Relaxed crystal structures

RhGe (P21/c), relaxed in r2SCAN:
{"group": "P2_1/c", "cell": {"a": 4.736, "b": 4.706, "c": 5.86, "beta": 112.44}, "sites": [["Rh", "4e", 0.2841, 0.1355, 0.1173], ["Ge", "4e", 0.1589, 0.6355, 0.2183]]}

RhGe (P21/c), relaxed in r2SCAN:
{"group": "P2_1/c", "cell": {"a": 4.737, "b": 4.678, "c": 5.783, "beta": 114.45}, "sites": [["Rh", "4e", 0.8007, 0.1403, 0.1246], ["Ge", "4e", 0.2827, 0.3494, 0.0526]]}

SrGe (P212121), relaxed in r2SCAN:
{"group": "P2_12_12_1", "cell": {"a": 6.375, "b": 6.345, "c": 11.308}, "sites": [["Sr", "4a", 0.3995, 0.9173, 0.0353], ["Sr", "4a", 0.1557, 0.6562, 0.3195], ["Ge", "4a", 0.3033, 0.1572, 0.2833], ["Ge", "4a", 0.4087, 0.4218, 0.1138]]}

SrGe (P212121), relaxed in PBEsol:
{"group": "P2_12_12_1", "cell": {"a": 6.261, "b": 6.29, "c": 11.225}, "sites": [["Sr", "4a", 0.3985, 0.9183, 0.0332], ["Sr", "4a", 0.1551, 0.6583, 0.3188], ["Ge", "4a", 0.3061, 0.1586, 0.2829], ["Ge", "4a", 0.4043, 0.4226, 0.1113]]}

SrGe (Pnma), relaxed in r2SCAN:
{"group": "Pnma", "cell": {"a": 8.952, "b": 4.163, "c": 6.148}, "sites": [["Sr", "4c", 0.1817, 0.25, 0.1134], ["Ge", "4c", 0.0366, 0.25, 0.6173]]}
